Relaxed crystal structures

RbCaF3 (Pm-3m), relaxed in r2SCAN+rVV10:
{"group": "Pm-3m", "cell": {"a": 4.426}, "sites": [["Rb", "1a", 0, 0, 0], ["Ca", "1b", 0.5, 0.5, 0.5], ["F", "3c", 0, 0.5, 0.5]]}

RbMgF3 (Pm-3m), relaxed in r2SCAN+rVV10:
{"group": "Pm-3m", "cell": {"a": 4.04}, "sites": [["Rb", "1a", 0, 0, 0], ["Mg", "1b", 0.5, 0.5, 0.5], ["F", "3c", 0, 0.5, 0.5]]}

RbNaF2 (R-3m), relaxed in r2SCAN+rVV10:
{"group": "R-3m", "cell": {"a": 3.543, "c": 18.116}, "sites": [["Na", "3a", 0, 0, 0], ["Rb", "3b", 0, 0, 0.5], ["F", "6c", 0, 0, 0.2658]]}

CsRbCa2F6 (Fm-3m), relaxed in r2SCAN+rVV10:
{"group": "Fm-3m", "cell": {"a": 8.919}, "sites": [["Rb", "4a", 0, 0, 0], ["Cs", "4b", 0.5, 0.5, 0.5], ["Ca", "8c", 0.25, 0.25, 0.25], ["F", "24d", 0, 0.25, 0.25]]}

RbGaSiF6 (F-43m), relaxed in r2SCAN+rVV10:
{"group": "F-43m", "cell": {"a": 8.152}, "sites": [["Si", "4a", 0, 0, 0], ["Rb", "4c", 0.25, 0.25, 0.25], ["Ga", "4d", 0.75, 0.75, 0.75], ["F", "24f", 0.2082, 0, 0]]}

RbMgHF2 (P4/mmm), relaxed in r2SCAN+rVV10:
{"group": "P4/mmm", "cell": {"a": 4.06, "c": 4.04}, "sites": [["Mg", "1a", 0, 0, 0], ["Rb", "1d", 0.5, 0.5, 0.5], ["H", "1b", 0, 0, 0.5], ["F", "2f", 0, 0.5, 0]]}

RbAlH2F2 (P4/mmm), relaxed in r2SCAN+rVV10:
{"group": "P4/mmm", "cell": {"a": 3.737, "c": 5.664}, "sites": [["Al", "1a", 0, 0, 0], ["Rb", "1d", 0.5, 0.5, 0.5], ["H", "2g", 0, 0, 0.2908], ["F", "2f", 0, 0.5, 0]]}

RbMgHF2 (P63/mmc), relaxed in r2SCAN+rVV10:
{"group": "P6_3/mmc", "cell": {"a": 5.794, "c": 14.19}, "sites": [["Rb", "2b", 0, 0, 0.25], ["Rb", "4f", "1/3", "2/3", 0.0931], ["Mg", "2a", 0, 0, 0], ["Mg", "4f", "1/3", "2/3", 0.8453], ["H", "6h", 0.5219, 0.0438, 0.25], ["F", "12k", 0.8339, 0.6678, 0.0796]]}

RbMgHF2 (Pmma), relaxed in r2SCAN+rVV10:
{"group": "Pmma", "cell": {"a": 5.722, "b": 4.061, "c": 5.731}, "sites": [["Mg", "2e", 0.25, 0, 0.2505], ["Rb", "2f", 0.25, 0.5, 0.7488], ["H", "2a", 0, 0, 0], ["F", "2c", 0, 0, 0.5], ["F", "2f", 0.25, 0.5, 0.2516]]}
